Relaxed structures: Ti10B5CSi4

A uniaxial stress strained Ti10B5CSi4 along [100]. Positive strain is tensile. Indices refer to the conventional cell of the ordered crystal (Pm). On the hexagonal axes of the simpler crystal in which B and C aren't told apart, [100] is of the type <10-10>. The atoms and the rest of the lattice relaxed, so that the only stress is the imposed one.

Ti10B5CSi4 (Pm), relaxed in r2SCAN+D3(BJ):
{"group": "Pm", "cell": {"a": 5.428, "b": 3.113, "c": 15.56, "beta": 96.76}, "sites": [["B", "1a", 0.3616, 0, 0.0875], ["B", "1a", 0.4984, 0, 0.4987], ["B", "1a", 0.6384, 0, 0.9151], ["B", "1b", 0.0011, 0.5, 0.4999], ["B", "1b", 0.1381, 0.5, 0.9152], ["C", "1b", 0.8627, 0.5, 0.0872], ["Si", "1a", 0.0828, 0, 0.2914], ["Si", "1a", 0.9059, 0, 0.7073], ["Si", "1b", 0.4037, 0.5, 0.7081], ["Si", "1b", 0.608, 0.5, 0.2903], ["Ti", "1a", 0.1944, 0, 0.5793], ["Ti", "1a", 0.2792, 0, 0.8376], ["Ti", "1a", 0.7247, 0, 0.1581], ["Ti", "1a", 0.8061, 0, 0.4213], ["Ti", "1a", 0.9953, 0, 0.0038], ["Ti", "1b", 0.212, 0.5, 0.163], ["Ti", "1b", 0.3056, 0.5, 0.4183], ["Ti", "1b", 0.5068, 0.5, 0.0024], ["Ti", "1b", 0.6931, 0.5, 0.5791], ["Ti", "1b", 0.7819, 0.5, 0.8365]]}

Ti10B5CSi4 (Pm), -0.5% uniaxial strain along [100], relaxed in r2SCAN:
{"group": "Pm", "cell": {"a": 5.434, "b": 3.139, "c": 15.654, "beta": 96.7}, "sites": [["B", "1a", 0.3619, 0, 0.0875], ["B", "1a", 0.4981, 0, 0.4986], ["B", "1a", 0.6386, 0, 0.9153], ["B", "1b", 0.001, 0.5, 0.5], ["B", "1b", 0.1384, 0.5, 0.9153], ["C", "1b", 0.863, 0.5, 0.0871], ["Si", "1a", 0.0832, 0, 0.2913], ["Si", "1a", 0.9034, 0, 0.7073], ["Si", "1b", 0.4024, 0.5, 0.7082], ["Si", "1b", 0.6108, 0.5, 0.2903], ["Ti", "1a", 0.1936, 0, 0.579], ["Ti", "1a", 0.278, 0, 0.8381], ["Ti", "1a", 0.7255, 0, 0.1575], ["Ti", "1a", 0.8067, 0, 0.4217], ["Ti", "1a", 0.9961, 0, 0.0037], ["Ti", "1b", 0.2125, 0.5, 0.1625], ["Ti", "1b", 0.306, 0.5, 0.4186], ["Ti", "1b", 0.5073, 0.5, 0.0024], ["Ti", "1b", 0.6922, 0.5, 0.5787], ["Ti", "1b", 0.7812, 0.5, 0.837]]}

Ti10B5CSi4 (Pm), -0.5% uniaxial strain along [100], relaxed in PBEsol:
{"group": "Pm", "cell": {"a": 5.376, "b": 3.108, "c": 15.581, "beta": 96.64}, "sites": [["B", "1a", 0.3619, 0, 0.0868], ["B", "1a", 0.4986, 0, 0.4989], ["B", "1a", 0.639, 0, 0.9157], ["B", "1b", 0.0005, 0.5, 0.4996], ["B", "1b", 0.139, 0.5, 0.9161], ["C", "1b", 0.8627, 0.5, 0.0867], ["Si", "1a", 0.0891, 0, 0.2914], ["Si", "1a", 0.9037, 0, 0.7072], ["Si", "1b", 0.4014, 0.5, 0.708], ["Si", "1b", 0.6044, 0.5, 0.29], ["Ti", "1a", 0.1933, 0, 0.5791], ["Ti", "1a", 0.2779, 0, 0.8372], ["Ti", "1a", 0.7262, 0, 0.1585], ["Ti", "1a", 0.8064, 0, 0.4207], ["Ti", "1a", 0.9955, 0, 0.0046], ["Ti", "1b", 0.2125, 0.5, 0.1627], ["Ti", "1b", 0.3064, 0.5, 0.4187], ["Ti", "1b", 0.5086, 0.5, 0.0031], ["Ti", "1b", 0.6924, 0.5, 0.579], ["Ti", "1b", 0.7805, 0.5, 0.8361]]}

Ti10B5CSi4 (Pm), -0.5% uniaxial strain along [100], relaxed in r2SCAN+D3(BJ):
{"group": "Pm", "cell": {"a": 5.401, "b": 3.12, "c": 15.572, "beta": 96.69}, "sites": [["B", "1a", 0.362, 0, 0.0875], ["B", "1a", 0.4981, 0, 0.4987], ["B", "1a", 0.6386, 0, 0.9152], ["B", "1b", 0.0009, 0.5, 0.4999], ["B", "1b", 0.1384, 0.5, 0.9153], ["C", "1b", 0.8631, 0.5, 0.0871], ["Si", "1a", 0.0845, 0, 0.2914], ["Si", "1a", 0.9036, 0, 0.7072], ["Si", "1b", 0.4021, 0.5, 0.7081], ["Si", "1b", 0.6094, 0.5, 0.2903], ["Ti", "1a", 0.1936, 0, 0.5793], ["Ti", "1a", 0.2779, 0, 0.8375], ["Ti", "1a", 0.7256, 0, 0.1582], ["Ti", "1a", 0.8065, 0, 0.4212], ["Ti", "1a", 0.9962, 0, 0.0038], ["Ti", "1b", 0.213, 0.5, 0.163], ["Ti", "1b", 0.306, 0.5, 0.4183], ["Ti", "1b", 0.5073, 0.5, 0.0025], ["Ti", "1b", 0.6923, 0.5, 0.5791], ["Ti", "1b", 0.7809, 0.5, 0.8364]]}

Ti10B5CSi4 (Pm), +0.5% uniaxial strain along [100], relaxed in r2SCAN:
{"group": "Pm", "cell": {"a": 5.489, "b": 3.126, "c": 15.63, "beta": 96.82}, "sites": [["B", "1a", 0.3613, 0, 0.0874], ["B", "1a", 0.4984, 0, 0.4986], ["B", "1a", 0.638, 0, 0.9151], ["B", "1b", 0.0014, 0.5, 0.5], ["B", "1b", 0.1379, 0.5, 0.9152], ["C", "1b", 0.8624, 0.5, 0.0871], ["Si", "1a", 0.0801, 0, 0.2914], ["Si", "1a", 0.9068, 0, 0.7074], ["Si", "1b", 0.4061, 0.5, 0.7082], ["Si", "1b", 0.6086, 0.5, 0.2903], ["Ti", "1a", 0.195, 0, 0.5791], ["Ti", "1a", 0.2805, 0, 0.8381], ["Ti", "1a", 0.7239, 0, 0.1574], ["Ti", "1a", 0.806, 0, 0.4217], ["Ti", "1a", 0.9945, 0, 0.0037], ["Ti", "1b", 0.2107, 0.5, 0.1625], ["Ti", "1b", 0.3053, 0.5, 0.4186], ["Ti", "1b", 0.5063, 0.5, 0.0021], ["Ti", "1b", 0.6937, 0.5, 0.5788], ["Ti", "1b", 0.7831, 0.5, 0.8372]]}

Ti10B5CSi4 (Pm), +0.5% uniaxial strain along [100], relaxed in PBEsol:
{"group": "Pm", "cell": {"a": 5.43, "b": 3.092, "c": 15.559, "beta": 96.79}, "sites": [["B", "1a", 0.361, 0, 0.0868], ["B", "1a", 0.499, 0, 0.4989], ["B", "1a", 0.6386, 0, 0.9155], ["B", "1b", 0.0009, 0.5, 0.4997], ["B", "1b", 0.1387, 0.5, 0.9161], ["C", "1b", 0.8617, 0.5, 0.0867], ["Si", "1a", 0.0858, 0, 0.2915], ["Si", "1a", 0.9072, 0, 0.7074], ["Si", "1b", 0.4067, 0.5, 0.7079], ["Si", "1b", 0.6008, 0.5, 0.29], ["Ti", "1a", 0.195, 0, 0.5792], ["Ti", "1a", 0.2809, 0, 0.8371], ["Ti", "1a", 0.7241, 0, 0.1584], ["Ti", "1a", 0.8054, 0, 0.4207], ["Ti", "1a", 0.9938, 0, 0.0047], ["Ti", "1b", 0.2103, 0.5, 0.1626], ["Ti", "1b", 0.3053, 0.5, 0.4187], ["Ti", "1b", 0.5078, 0.5, 0.0027], ["Ti", "1b", 0.6943, 0.5, 0.579], ["Ti", "1b", 0.7827, 0.5, 0.8364]]}

Ti10B5CSi4 (Pm), +0.5% uniaxial strain along [100], relaxed in r2SCAN+D3(BJ):
{"group": "Pm", "cell": {"a": 5.455, "b": 3.106, "c": 15.55, "beta": 96.82}, "sites": [["B", "1a", 0.3613, 0, 0.0875], ["B", "1a", 0.4986, 0, 0.4987], ["B", "1a", 0.6381, 0, 0.915], ["B", "1b", 0.0013, 0.5, 0.5], ["B", "1b", 0.1378, 0.5, 0.9152], ["C", "1b", 0.8623, 0.5, 0.0872], ["Si", "1a", 0.0814, 0, 0.2915], ["Si", "1a", 0.9076, 0, 0.7074], ["Si", "1b", 0.4059, 0.5, 0.7081], ["Si", "1b", 0.6066, 0.5, 0.2903], ["Ti", "1a", 0.1952, 0, 0.5793], ["Ti", "1a", 0.2806, 0, 0.8375], ["Ti", "1a", 0.7238, 0, 0.1581], ["Ti", "1a", 0.8057, 0, 0.4213], ["Ti", "1a", 0.9945, 0, 0.0039], ["Ti", "1b", 0.2111, 0.5, 0.163], ["Ti", "1b", 0.3052, 0.5, 0.4183], ["Ti", "1b", 0.5063, 0.5, 0.0022], ["Ti", "1b", 0.6939, 0.5, 0.5792], ["Ti", "1b", 0.7828, 0.5, 0.8365]]}

Ti10B5CSi4 (Pm), +1% uniaxial strain along [100], relaxed in r2SCAN:
{"group": "Pm", "cell": {"a": 5.516, "b": 3.119, "c": 15.62, "beta": 96.88}, "sites": [["B", "1a", 0.3611, 0, 0.0875], ["B", "1a", 0.4986, 0, 0.4986], ["B", "1a", 0.6379, 0, 0.915], ["B", "1b", 0.0015, 0.5, 0.5001], ["B", "1b", 0.1378, 0.5, 0.9152], ["C", "1b", 0.8621, 0.5, 0.0872], ["Si", "1a", 0.079, 0, 0.2914], ["Si", "1a", 0.908, 0, 0.7074], ["Si", "1b", 0.4081, 0.5, 0.7081], ["Si", "1b", 0.6073, 0.5, 0.2903], ["Ti", "1a", 0.1956, 0, 0.5792], ["Ti", "1a", 0.2817, 0, 0.838], ["Ti", "1a", 0.7232, 0, 0.1574], ["Ti", "1a", 0.8057, 0, 0.4217], ["Ti", "1a", 0.9938, 0, 0.0038], ["Ti", "1b", 0.21, 0.5, 0.1626], ["Ti", "1b", 0.3049, 0.5, 0.4186], ["Ti", "1b", 0.5059, 0.5, 0.002], ["Ti", "1b", 0.6943, 0.5, 0.5788], ["Ti", "1b", 0.7838, 0.5, 0.8372]]}

Ti10B5CSi4 (Pm), +1% uniaxial strain along [100], relaxed in PBEsol:
{"group": "Pm", "cell": {"a": 5.457, "b": 3.085, "c": 15.548, "beta": 96.85}, "sites": [["B", "1a", 0.3606, 0, 0.0868], ["B", "1a", 0.4992, 0, 0.4989], ["B", "1a", 0.6386, 0, 0.9154], ["B", "1b", 0.0011, 0.5, 0.4997], ["B", "1b", 0.1386, 0.5, 0.9161], ["C", "1b", 0.8613, 0.5, 0.0867], ["Si", "1a", 0.0838, 0, 0.2915], ["Si", "1a", 0.9098, 0, 0.7075], ["Si", "1b", 0.4081, 0.5, 0.7079], ["Si", "1b", 0.5997, 0.5, 0.29], ["Ti", "1a", 0.1958, 0, 0.5792], ["Ti", "1a", 0.2824, 0, 0.8371], ["Ti", "1a", 0.7231, 0, 0.1583], ["Ti", "1a", 0.8048, 0, 0.4208], ["Ti", "1a", 0.993, 0, 0.0047], ["Ti", "1b", 0.2093, 0.5, 0.1627], ["Ti", "1b", 0.3049, 0.5, 0.4187], ["Ti", "1b", 0.5074, 0.5, 0.0026], ["Ti", "1b", 0.6951, 0.5, 0.5791], ["Ti", "1b", 0.7836, 0.5, 0.8364]]}

Ti10B5CSi4 (Pm), +1% uniaxial strain along [100], relaxed in r2SCAN+D3(BJ):
{"group": "Pm", "cell": {"a": 5.482, "b": 3.099, "c": 15.539, "beta": 96.88}, "sites": [["B", "1a", 0.361, 0, 0.0875], ["B", "1a", 0.4987, 0, 0.4987], ["B", "1a", 0.6379, 0, 0.9149], ["B", "1b", 0.0015, 0.5, 0.5], ["B", "1b", 0.1377, 0.5, 0.9152], ["C", "1b", 0.8619, 0.5, 0.0872], ["Si", "1a", 0.0801, 0, 0.2915], ["Si", "1a", 0.9087, 0, 0.7074], ["Si", "1b", 0.4083, 0.5, 0.708], ["Si", "1b", 0.6052, 0.5, 0.2903], ["Ti", "1a", 0.1958, 0, 0.5794], ["Ti", "1a", 0.2819, 0, 0.8374], ["Ti", "1a", 0.723, 0, 0.1581], ["Ti", "1a", 0.8054, 0, 0.4213], ["Ti", "1a", 0.9937, 0, 0.004], ["Ti", "1b", 0.2103, 0.5, 0.1631], ["Ti", "1b", 0.3048, 0.5, 0.4183], ["Ti", "1b", 0.5059, 0.5, 0.0021], ["Ti", "1b", 0.6946, 0.5, 0.5791], ["Ti", "1b", 0.7836, 0.5, 0.8366]]}

Ti10B5CSi4 (Pm), +1% uniaxial strain along [100], other dimensions held, relaxed in r2SCAN:
{"group": "Pm", "cell": {"a": 5.516, "b": 3.133, "c": 15.643, "beta": 96.83}, "sites": [["B", "1a", 0.3612, 0, 0.0874], ["B", "1a", 0.4985, 0, 0.4986], ["B", "1a", 0.638, 0, 0.9151], ["B", "1b", 0.0014, 0.5, 0.5001], ["B", "1b", 0.1379, 0.5, 0.9152], ["C", "1b", 0.8623, 0.5, 0.0871], ["Si", "1a", 0.0793, 0, 0.2914], ["Si", "1a", 0.9072, 0, 0.7075], ["Si", "1b", 0.4067, 0.5, 0.7082], ["Si", "1b", 0.6088, 0.5, 0.2902], ["Ti", "1a", 0.1952, 0, 0.579], ["Ti", "1a", 0.2809, 0, 0.8383], ["Ti", "1a", 0.7236, 0, 0.1572], ["Ti", "1a", 0.806, 0, 0.4219], ["Ti", "1a", 0.9943, 0, 0.0036], ["Ti", "1b", 0.2102, 0.5, 0.1623], ["Ti", "1b", 0.3052, 0.5, 0.4187], ["Ti", "1b", 0.5061, 0.5, 0.002], ["Ti", "1b", 0.6938, 0.5, 0.5788], ["Ti", "1b", 0.7835, 0.5, 0.8374]]}

Ti10B5CSi4 (Pm), +1% uniaxial strain along [100], other dimensions held, relaxed in PBEsol:
{"group": "Pm", "cell": {"a": 5.457, "b": 3.1, "c": 15.572, "beta": 96.78}, "sites": [["B", "1a", 0.3609, 0, 0.0867], ["B", "1a", 0.499, 0, 0.4989], ["B", "1a", 0.6386, 0, 0.9155], ["B", "1b", 0.001, 0.5, 0.4997], ["B", "1b", 0.1386, 0.5, 0.9161], ["C", "1b", 0.8616, 0.5, 0.0867], ["Si", "1a", 0.0847, 0, 0.2914], ["Si", "1a", 0.9082, 0, 0.7075], ["Si", "1b", 0.4068, 0.5, 0.708], ["Si", "1b", 0.6013, 0.5, 0.29], ["Ti", "1a", 0.1952, 0, 0.5791], ["Ti", "1a", 0.2815, 0, 0.8374], ["Ti", "1a", 0.7237, 0, 0.1581], ["Ti", "1a", 0.8054, 0, 0.4209], ["Ti", "1a", 0.9934, 0, 0.0046], ["Ti", "1b", 0.2097, 0.5, 0.1624], ["Ti", "1b", 0.3053, 0.5, 0.4188], ["Ti", "1b", 0.5077, 0.5, 0.0026], ["Ti", "1b", 0.6944, 0.5, 0.579], ["Ti", "1b", 0.7831, 0.5, 0.8366]]}

Ti10B5CSi4 (Pm), +1% uniaxial strain along [100], other dimensions held, relaxed in r2SCAN+D3(BJ):
{"group": "Pm", "cell": {"a": 5.482, "b": 3.112, "c": 15.565, "beta": 96.82}, "sites": [["B", "1a", 0.3612, 0, 0.0875], ["B", "1a", 0.4986, 0, 0.4987], ["B", "1a", 0.638, 0, 0.915], ["B", "1b", 0.0014, 0.5, 0.5], ["B", "1b", 0.1378, 0.5, 0.9152], ["C", "1b", 0.8622, 0.5, 0.0872], ["Si", "1a", 0.0806, 0, 0.2914], ["Si", "1a", 0.9079, 0, 0.7074], ["Si", "1b", 0.4068, 0.5, 0.7081], ["Si", "1b", 0.6066, 0.5, 0.2903], ["Ti", "1a", 0.1953, 0, 0.5793], ["Ti", "1a", 0.2811, 0, 0.8377], ["Ti", "1a", 0.7235, 0, 0.1578], ["Ti", "1a", 0.8057, 0, 0.4214], ["Ti", "1a", 0.9942, 0, 0.0038], ["Ti", "1b", 0.2105, 0.5, 0.1628], ["Ti", "1b", 0.3051, 0.5, 0.4184], ["Ti", "1b", 0.5061, 0.5, 0.0021], ["Ti", "1b", 0.6941, 0.5, 0.5791], ["Ti", "1b", 0.7833, 0.5, 0.8368]]}
